Relaxed crystal structures

Ag2CdO4 (I41/amd), relaxed in r2SCAN:
{"group": "I4_1/amd", "origin": 2, "cell": {"a": 5.91, "c": 11.531}, "sites": [["Ag", "8c", 0, 0, 0], ["Cd", "4b", 0, 0.25, 0.375], ["O", "16h", 0, 0.02, 0.7554]]}

Cs2AgNbTe4 (Fddd), relaxed in r2SCAN:
{"group": "Fddd", "origin": 2, "cell": {"a": 6.44, "b": 15.492, "c": 27.114}, "sites": [["Ag", "8a", 0.125, 0.125, 0.125], ["Nb", "8b", 0.625, 0.125, 0.125], ["Cs", "16g", 0.125, 0.125, 0.4436], ["Te", "32h", 0.854, 0.2246, 0.182]]}

CsAg2TaTe4 (Ama2), relaxed in r2SCAN:
{"group": "Ama2", "cell": {"a": 8.687, "b": 21.435, "c": 6.415}, "sites": [["Ta", "4b", 0.25, 0.1073, 0], ["Ag", "4b", 0.25, 0.1103, 0.5011], ["Ag", "4a", 0, 0, -0.0256], ["Cs", "4b", 0.25, 0.8154, 0.2361], ["Te", "4b", 0.25, 0.0058, 0.245], ["Te", "4b", 0.25, 0.2094, 0.2239], ["Te", "8c", -0.0021, 0.1134, 0.7676]]}

CsAg2TaTe4 (Pna21), relaxed in r2SCAN:
{"group": "Pna2_1", "cell": {"a": 8.706, "b": 21.336, "c": 6.403}, "sites": [["Ta", "4a", 0.2791, 0.3575, 0], ["Ag", "4a", 0.277, 0.3609, 0.5011], ["Ag", "4a", 0.0141, 0.2561, 0.9757], ["Cs", "4a", 0.2729, 0.0647, 0.2373], ["Te", "4a", 0.2657, 0.2558, 0.2455], ["Te", "4a", 0.2981, 0.4601, 0.223], ["Te", "4a", 0.0265, 0.3703, 0.7696], ["Te", "4a", 0.5292, 0.3573, 0.7658]]}

RbAg2TaTe4 (Pna21), relaxed in r2SCAN:
{"group": "Pna2_1", "cell": {"a": 8.699, "b": 20.837, "c": 6.357}, "sites": [["Ta", "4a", 0.2789, 0.3593, 0], ["Ag", "4a", 0.2728, 0.3638, 0.5011], ["Ag", "4a", 0.0028, 0.261, 0.9767], ["Rb", "4a", 0.2597, 0.0635, 0.2286], ["Te", "4a", 0.2556, 0.2554, 0.2476], ["Te", "4a", 0.3139, 0.4643, 0.2209], ["Te", "4a", 0.0243, 0.3782, 0.7738], ["Te", "4a", 0.5271, 0.3542, 0.7616]]}

CsAgCuTaTe4 (Ama2), relaxed in r2SCAN:
{"group": "Ama2", "cell": {"a": 8.359, "b": 21.16, "c": 6.38}, "sites": [["Ta", "4b", 0.25, 0.1015, 0], ["Ag", "4b", 0.25, 0.1016, 0.5], ["Cu", "4a", 0, 0, 0.991], ["Cs", "4b", 0.25, 0.8104, 0.2348], ["Te", "4b", 0.25, 0.9972, 0.234], ["Te", "4b", 0.25, 0.2049, 0.2281], ["Te", "8c", 0.9881, 0.1028, 0.7699]]}

CsAgAuTaTe4 (Ama2), relaxed in r2SCAN:
{"group": "Ama2", "cell": {"a": 8.622, "b": 21.128, "c": 6.437}, "sites": [["Ta", "4b", 0.25, 0.1034, 0], ["Ag", "4b", 0.25, 0.1079, 0.5015], ["Au", "4a", 0, 0, 0.9887], ["Cs", "4b", 0.25, 0.8128, 0.2296], ["Te", "4b", 0.25, 0.001, 0.2509], ["Te", "4b", 0.25, 0.2076, 0.2217], ["Te", "8c", 0.9961, 0.1106, 0.7665]]}

RbAgCuTaTe4 (Ama2), relaxed in r2SCAN:
{"group": "Ama2", "cell": {"a": 8.308, "b": 20.682, "c": 6.347}, "sites": [["Ta", "4b", 0.25, 0.1037, 0], ["Ag", "4b", 0.25, 0.1049, 0.4992], ["Cu", "4a", 0, 0, 0.991], ["Rb", "4b", 0.25, 0.8092, 0.2258], ["Te", "4b", 0.25, 0.9971, 0.2366], ["Te", "4b", 0.25, 0.2104, 0.2251], ["Te", "8c", 0.9863, 0.105, 0.7693]]}

CsAg2TaTe3Se (Ama2), relaxed in PBEsol:
{"group": "Ama2", "cell": {"a": 8.351, "b": 20.604, "c": 6.253}, "sites": [["Ta", "4b", 0.25, 0.1077, 0], ["Ag", "4b", 0.25, 0.1097, 0.4976], ["Ag", "4a", 0, 0, 0.9807], ["Cs", "4b", 0.25, 0.8213, 0.2411], ["Se", "4b", 0.25, 0.0112, 0.231], ["Te", "4b", 0.25, 0.2141, 0.2274], ["Te", "8c", 0.9887, 0.1143, 0.7609]]}

CsAgCuNbTe4 (Ama2), relaxed in r2SCAN:
{"group": "Ama2", "cell": {"a": 8.349, "b": 21.178, "c": 6.367}, "sites": [["Nb", "4b", 0.25, 0.102, 0], ["Ag", "4b", 0.25, 0.102, 0.5002], ["Cu", "4a", 0, 0, 0.9911], ["Cs", "4b", 0.25, 0.811, 0.2366], ["Te", "4b", 0.25, 0.9975, 0.2343], ["Te", "4b", 0.25, 0.2054, 0.2305], ["Te", "8c", 0.9873, 0.1022, 0.7687]]}

CsAgCuTaTe4 (Ama2), relaxed in r2SCAN:
{"group": "Ama2", "cell": {"a": 8.673, "b": 21.476, "c": 6.069}, "sites": [["Ta", "4b", 0.25, 0.1058, 0], ["Cu", "4b", 0.25, 0.1084, 0.5008], ["Ag", "4a", 0, 0, 0.9805], ["Cs", "4b", 0.25, 0.8181, 0.2411], ["Te", "4b", 0.25, 0.0071, 0.2687], ["Te", "4b", 0.25, 0.2054, 0.2463], ["Te", "8c", 0.0039, 0.1111, 0.7447]]}

CsAgCuTaTe4 (Pma2), relaxed in r2SCAN:
{"group": "Pma2", "cell": {"a": 16.233, "b": 6.051, "c": 6.331}, "sites": [["Ta", "2a", 0, 0, 0], ["Ag", "2a", 0, 0, 0.5009], ["Cu", "2b", 0, 0.5, -0.0008], ["Cs", "2c", 0.25, 0.7598, 0.2668], ["Te", "4d", 0.0964, 0.256, 0.2304], ["Te", "4d", 0.0969, 0.7441, 0.7724]]}
